Relaxed structures from a DFT study of MoCp(CO)2(NO) adsorbed on Mo(110)

They can include metastable forms and reference structures, such as a clean host or a free molecule. Learned potentials proposed many of the starting structures, and made any amorphous part.

A slab (C7H5Mo101NO3), relaxed in rev-vdW-DF2 with the first 50 atoms held:
117
Lattice="13.6343 0 0 -4.5448 12.8545 0 0 0 25" pbc="T T F"
Mo 0 0 6
Mo 2.727 0 6
Mo 5.454 0 6
Mo 8.181 0 6
Mo 10.907 0 6
Mo -0.909 2.571 6
Mo 1.818 2.571 6
Mo 4.545 2.571 6
Mo 7.272 2.571 6
Mo 9.998 2.571 6
Mo -1.818 5.142 6
Mo 0.909 5.142 6
Mo 3.636 5.142 6
Mo 6.363 5.142 6
Mo 9.089 5.142 6
Mo -2.727 7.713 6
Mo 0 7.713 6
Mo 2.727 7.713 6
Mo 5.454 7.713 6
Mo 8.181 7.713 6
Mo -3.636 10.284 6
Mo -0.909 10.284 6
Mo 1.818 10.284 6
Mo 4.545 10.284 6
Mo 7.272 10.284 6
Mo 0.909 1.286 8.226
Mo 3.636 1.286 8.226
Mo 6.363 1.286 8.226
Mo 9.089 1.286 8.226
Mo 11.816 1.286 8.226
Mo 0 3.856 8.226
Mo 2.727 3.856 8.226
Mo 5.454 3.856 8.226
Mo 8.181 3.856 8.226
Mo 10.907 3.856 8.226
Mo -0.909 6.427 8.226
Mo 1.818 6.427 8.226
Mo 4.545 6.427 8.226
Mo 7.272 6.427 8.226
Mo 9.999 6.427 8.226
Mo -1.818 8.998 8.226
Mo 0.909 8.998 8.226
Mo 3.636 8.998 8.226
Mo 6.363 8.998 8.226
Mo 9.089 8.998 8.226
Mo -2.727 11.569 8.226
Mo 0 11.569 8.226
Mo 2.727 11.569 8.226
Mo 5.454 11.569 8.226
Mo 8.181 11.569 8.226
Mo 1.823 2.57 10.448
Mo 10.018 2.611 10.417
Mo 0.918 5.143 10.449
Mo -1.796 5.174 10.424
Mo 9.104 5.155 10.44
Mo 2.729 7.703 10.448
Mo 5.457 7.709 10.448
Mo 1.794 10.254 10.428
Mo 0.902 12.838 10.444
Mo 3.606 12.824 10.424
Mo 2.728 0.004 10.46
Mo 13.618 0.008 10.466
Mo 4.565 2.55 10.47
Mo -0.91 2.575 10.47
Mo 7.281 2.56 10.529
Mo 3.65 5.132 10.452
Mo 6.391 5.128 10.471
Mo -2.729 7.726 10.457
Mo -0.003 7.714 10.461
Mo 8.178 7.711 10.46
Mo -0.921 10.281 10.456
Mo 4.543 10.284 10.468
Mo 7.265 10.295 10.461
Mo 9.987 10.292 10.462
Mo 6.372 12.85 10.48
Mo 9.168 1.224 12.544
Mo 0.898 1.291 12.597
Mo 3.644 1.276 12.586
Mo 2.706 3.849 12.59
Mo 0.063 3.884 12.567
Mo 10.933 3.906 12.596
Mo -0.908 6.436 12.576
Mo 1.815 6.435 12.589
Mo 4.55 6.45 12.59
Mo 7.29 6.429 12.586
Mo 10.004 6.415 12.578
Mo 3.629 8.933 12.566
Mo -1.83 9.01 12.6
Mo 0.894 8.992 12.577
Mo 6.354 9.009 12.598
Mo 9.077 9.004 12.59
Mo 2.68 11.493 12.593
Mo -2.74 11.58 12.591
Mo 0.014 11.567 12.576
Mo 8.152 11.595 12.616
Mo 11.882 1.32 12.717
Mo 5.372 3.919 12.675
Mo 5.459 11.489 12.701
Mo 6.357 1.26 12.777
Mo 8.229 3.873 12.772
N 7.931 0.313 13.96
C 9.75 2.704 14.081
C 6.594 3.104 14.319
O 3.873 11.81 14.276
O 11.083 2.731 14.358
O 5.598 3.782 14.776
Mo 8.122 2.002 15.021
H 10.278 0.878 16.836
C 9.323 1.387 16.941
H 9.911 3.552 16.913
C 8.042 0.767 17.017
C 9.127 2.801 16.974
H 3.307 12.552 16.967
C 7.055 1.791 17.108
C 7.726 3.051 17.076
H 7.245 4.025 17.097
H 5.978 1.647 17.152

A slab (C7H5Mo101NO3), relaxed in rev-vdW-DF2 with the first 50 atoms held:
117
Lattice="13.6343 0 0 -4.5448 12.8545 0 0 0 25" pbc="T T F"
Mo 0 0 6
Mo 2.727 0 6
Mo 5.454 0 6
Mo 8.181 0 6
Mo 10.907 0 6
Mo -0.909 2.571 6
Mo 1.818 2.571 6
Mo 4.545 2.571 6
Mo 7.272 2.571 6
Mo 9.998 2.571 6
Mo -1.818 5.142 6
Mo 0.909 5.142 6
Mo 3.636 5.142 6
Mo 6.363 5.142 6
Mo 9.089 5.142 6
Mo -2.727 7.713 6
Mo 0 7.713 6
Mo 2.727 7.713 6
Mo 5.454 7.713 6
Mo 8.181 7.713 6
Mo -3.636 10.284 6
Mo -0.909 10.284 6
Mo 1.818 10.284 6
Mo 4.545 10.284 6
Mo 7.272 10.284 6
Mo 0.909 1.286 8.226
Mo 3.636 1.286 8.226
Mo 6.363 1.286 8.226
Mo 9.089 1.286 8.226
Mo 11.816 1.286 8.226
Mo 0 3.856 8.226
Mo 2.727 3.856 8.226
Mo 5.454 3.856 8.226
Mo 8.181 3.856 8.226
Mo 10.907 3.856 8.226
Mo -0.909 6.427 8.226
Mo 1.818 6.427 8.226
Mo 4.545 6.427 8.226
Mo 7.272 6.427 8.226
Mo 9.999 6.427 8.226
Mo -1.818 8.998 8.226
Mo 0.909 8.998 8.226
Mo 3.636 8.998 8.226
Mo 6.363 8.998 8.226
Mo 9.089 8.998 8.226
Mo -2.727 11.569 8.226
Mo 0 11.569 8.226
Mo 2.727 11.569 8.226
Mo 5.454 11.569 8.226
Mo 8.181 11.569 8.226
Mo 4.563 2.611 10.42
Mo 10.002 2.571 10.448
Mo -1.808 5.135 10.448
Mo 3.647 5.153 10.446
Mo 6.383 5.175 10.426
Mo 0.001 7.709 10.448
Mo 9.974 10.253 10.426
Mo -1.85 12.824 10.419
Mo 9.083 12.84 10.446
Mo 8.166 0.006 10.465
Mo 10.908 0.002 10.461
Mo -0.889 2.548 10.467
Mo 1.828 2.564 10.526
Mo 7.273 2.572 10.469
Mo 0.937 5.13 10.469
Mo 9.099 5.142 10.451
Mo -2.724 7.704 10.451
Mo 2.725 7.712 10.462
Mo 5.451 7.724 10.456
Mo 8.179 7.714 10.463
Mo -0.91 10.282 10.47
Mo 1.807 10.296 10.465
Mo 4.534 10.291 10.461
Mo 7.26 10.283 10.456
Mo 0.924 12.844 10.471
Mo 3.722 1.224 12.505
Mo 9.076 1.289 12.599
Mo 11.81 1.266 12.578
Mo 5.481 3.909 12.589
Mo 8.243 3.882 12.569
Mo 10.886 3.851 12.588
Mo 1.834 6.439 12.578
Mo 4.546 6.405 12.583
Mo 7.274 6.437 12.574
Mo 9.994 6.431 12.592
Mo -0.912 6.452 12.59
Mo -1.822 8.932 12.57
Mo 0.901 9.01 12.6
Mo 3.626 9.003 12.589
Mo 6.347 9.01 12.597
Mo 9.082 8.993 12.574
Mo -2.768 11.529 12.589
Mo 2.694 11.592 12.614
Mo 5.445 11.576 12.589
Mo 8.201 11.576 12.583
Mo 6.435 1.316 12.715
Mo -0.083 3.916 12.662
Mo -0.006 11.491 12.715
Mo 0.924 1.246 12.812
Mo 2.772 3.855 12.816
C 2.565 0.211 14.056
C 4.292 2.652 14.058
N 1.157 3.038 14.133
O 5.627 2.693 14.333
O -1.578 11.795 14.339
O 0.131 3.767 14.709
Mo 2.639 1.988 15.005
H 4.553 0.323 16.672
C 3.746 1.032 16.841
C 2.359 0.711 16.945
C 3.876 2.447 16.938
H 4.806 3.005 16.869
H -2.612 12.567 16.883
C 1.635 1.927 17.122
C 2.572 3.002 17.117
H 0.555 2.027 17.195
H 2.33 4.059 17.195

A slab (C7H5Mo101NO3), relaxed in rev-vdW-DF2 with the first 50 atoms held:
117
Lattice="13.6343 0 0 -4.5448 12.8545 0 0 0 25" pbc="T T F"
Mo 0 0 6
Mo 2.727 0 6
Mo 5.454 0 6
Mo 8.181 0 6
Mo 10.907 0 6
Mo -0.909 2.571 6
Mo 1.818 2.571 6
Mo 4.545 2.571 6
Mo 7.272 2.571 6
Mo 9.998 2.571 6
Mo -1.818 5.142 6
Mo 0.909 5.142 6
Mo 3.636 5.142 6
Mo 6.363 5.142 6
Mo 9.089 5.142 6
Mo -2.727 7.713 6
Mo 0 7.713 6
Mo 2.727 7.713 6
Mo 5.454 7.713 6
Mo 8.181 7.713 6
Mo -3.636 10.284 6
Mo -0.909 10.284 6
Mo 1.818 10.284 6
Mo 4.545 10.284 6
Mo 7.272 10.284 6
Mo 0.909 1.286 8.226
Mo 3.636 1.286 8.226
Mo 6.363 1.286 8.226
Mo 9.089 1.286 8.226
Mo 11.816 1.286 8.226
Mo 0 3.856 8.226
Mo 2.727 3.856 8.226
Mo 5.454 3.856 8.226
Mo 8.181 3.856 8.226
Mo 10.907 3.856 8.226
Mo -0.909 6.427 8.226
Mo 1.818 6.427 8.226
Mo 4.545 6.427 8.226
Mo 7.272 6.427 8.226
Mo 9.999 6.427 8.226
Mo -1.818 8.998 8.226
Mo 0.909 8.998 8.226
Mo 3.636 8.998 8.226
Mo 6.363 8.998 8.226
Mo 9.089 8.998 8.226
Mo -2.727 11.569 8.226
Mo 0 11.569 8.226
Mo 2.727 11.569 8.226
Mo 5.454 11.569 8.226
Mo 8.181 11.569 8.226
Mo 5.457 0.002 10.446
Mo -0.896 2.541 10.443
Mo 1.778 2.54 10.432
Mo 2.741 7.72 10.436
Mo 5.462 7.737 10.425
Mo 10.896 7.727 10.425
Mo -0.905 10.282 10.442
Mo 9.078 12.827 10.43
Mo 8.177 0.013 10.46
Mo 10.905 0.001 10.454
Mo 4.547 2.576 10.477
Mo 7.251 2.582 10.453
Mo 9.994 2.58 10.463
Mo -1.808 5.135 10.493
Mo 0.931 5.124 10.495
Mo 6.356 5.136 10.486
Mo 9.087 5.146 10.462
Mo 3.639 5.159 10.457
Mo 0.016 7.698 10.485
Mo 8.189 7.718 10.46
Mo -3.633 10.284 10.453
Mo 1.818 10.281 10.455
Mo 4.543 10.293 10.453
Mo 7.268 10.29 10.463
Mo -1.824 12.851 10.465
Mo 3.722 1.222 12.587
Mo 6.376 1.326 12.603
Mo 9.079 1.269 12.573
Mo 11.822 1.281 12.565
Mo 2.744 3.686 12.609
Mo 10.95 3.787 12.61
Mo 4.545 6.481 12.616
Mo 7.241 6.543 12.556
Mo -1.004 6.55 12.639
Mo -1.846 9.019 12.599
Mo 0.909 9.018 12.581
Mo 3.625 8.976 12.578
Mo 6.343 9.028 12.589
Mo 9.101 9.005 12.591
Mo -2.718 11.536 12.581
Mo 0.018 11.554 12.604
Mo 2.719 11.578 12.587
Mo 5.446 11.566 12.599
Mo 8.165 11.556 12.582
Mo 0.905 1.234 12.662
Mo -0.039 3.904 12.746
Mo 5.528 3.898 12.73
Mo 8.155 3.892 12.671
Mo 9.972 6.429 12.676
Mo 1.856 6.424 12.761
O 9.603 4.772 13.816
N 0.235 5.651 13.895
C 3.315 5.176 14.066
C 1.311 2.843 14.231
O 4.652 5.244 14.34
O 1.161 1.621 14.68
Mo 1.576 4.685 14.984
H 3.841 5.185 16.944
H 1.844 7.011 16.936
H 2.719 2.723 16.996
H 0.041 3.024 17.015
C 2.19 3.672 17.017
C 0.768 3.832 17.02
C 2.777 4.965 16.983
C 0.484 5.226 17.008
H -0.507 5.675 16.973
C 1.721 5.931 16.975

A slab (C7H5Mo101NO3), relaxed in rev-vdW-DF2 with the first 50 atoms held:
117
Lattice="13.6343 0 0 -4.5448 12.8545 0 0 0 25" pbc="T T F"
Mo 0 0 6
Mo 2.727 0 6
Mo 5.454 0 6
Mo 8.181 0 6
Mo 10.907 0 6
Mo -0.909 2.571 6
Mo 1.818 2.571 6
Mo 4.545 2.571 6
Mo 7.272 2.571 6
Mo 9.998 2.571 6
Mo -1.818 5.142 6
Mo 0.909 5.142 6
Mo 3.636 5.142 6
Mo 6.363 5.142 6
Mo 9.089 5.142 6
Mo -2.727 7.713 6
Mo 0 7.713 6
Mo 2.727 7.713 6
Mo 5.454 7.713 6
Mo 8.181 7.713 6
Mo -3.636 10.284 6
Mo -0.909 10.284 6
Mo 1.818 10.284 6
Mo 4.545 10.284 6
Mo 7.272 10.284 6
Mo 0.909 1.286 8.226
Mo 3.636 1.286 8.226
Mo 6.363 1.286 8.226
Mo 9.089 1.286 8.226
Mo 11.816 1.286 8.226
Mo 0 3.856 8.226
Mo 2.727 3.856 8.226
Mo 5.454 3.856 8.226
Mo 8.181 3.856 8.226
Mo 10.907 3.856 8.226
Mo -0.909 6.427 8.226
Mo 1.818 6.427 8.226
Mo 4.545 6.427 8.226
Mo 7.272 6.427 8.226
Mo 9.999 6.427 8.226
Mo -1.818 8.998 8.226
Mo 0.909 8.998 8.226
Mo 3.636 8.998 8.226
Mo 6.363 8.998 8.226
Mo 9.089 8.998 8.226
Mo -2.727 11.569 8.226
Mo 0 11.569 8.226
Mo 2.727 11.569 8.226
Mo 5.454 11.569 8.226
Mo 8.181 11.569 8.226
Mo 2.712 0.019 10.449
Mo 8.171 0.018 10.441
Mo 7.285 2.59 10.433
Mo 3.641 5.138 10.448
Mo 6.364 5.144 10.45
Mo -0.008 7.7 10.45
Mo 5.454 7.715 10.447
Mo 8.169 7.708 10.43
Mo 10.876 7.699 10.445
Mo -0.941 10.241 10.429
Mo -0.005 0.011 10.46
Mo 5.461 0.006 10.451
Mo 10.894 0.006 10.454
Mo -0.908 2.58 10.456
Mo 1.826 2.568 10.463
Mo 4.55 2.561 10.475
Mo 10.002 2.578 10.455
Mo -1.813 5.145 10.462
Mo 0.917 5.144 10.453
Mo 9.089 5.143 10.462
Mo 2.728 7.711 10.45
Mo 1.812 10.282 10.522
Mo 4.527 10.307 10.469
Mo 7.27 10.278 10.461
Mo 9.989 10.277 10.477
Mo 0.913 1.298 12.606
Mo 6.375 1.301 12.63
Mo 9.045 1.279 12.583
Mo 11.799 1.319 12.606
Mo 2.739 3.833 12.597
Mo -0.004 3.862 12.598
Mo 5.46 3.908 12.575
Mo 8.178 3.867 12.573
Mo 10.914 3.855 12.6
Mo -0.891 6.43 12.575
Mo 1.842 6.404 12.592
Mo 4.564 6.4 12.591
Mo 7.296 6.462 12.585
Mo 10.013 6.452 12.571
Mo 6.436 9.01 12.585
Mo -0.176 11.548 12.564
Mo 5.419 11.602 12.593
Mo 8.057 11.665 12.584
Mo 3.617 1.327 12.712
Mo 1.023 8.94 12.707
Mo 3.787 8.933 12.668
Mo -1.786 9.002 12.697
Mo 9.088 9.016 12.68
Mo -2.854 11.632 12.664
Mo 2.689 11.598 12.792
O -3.212 10.006 13.836
N -0.386 9.84 13.858
C 1.038 12.573 14.069
C 2.624 9.856 14.322
O 5.176 0.989 14.355
O 3.597 9.133 14.76
Mo 0.958 10.763 14.976
H -0.979 12.297 16.747
H -1.196 9.604 16.774
C -0.274 10.169 16.896
C -0.162 11.589 16.871
H 6.18 0.073 16.999
C 1.032 9.621 17.036
C 1.222 11.922 17.002
H 1.288 8.565 17.063
C 1.958 10.709 17.103
H 3.038 10.615 17.183
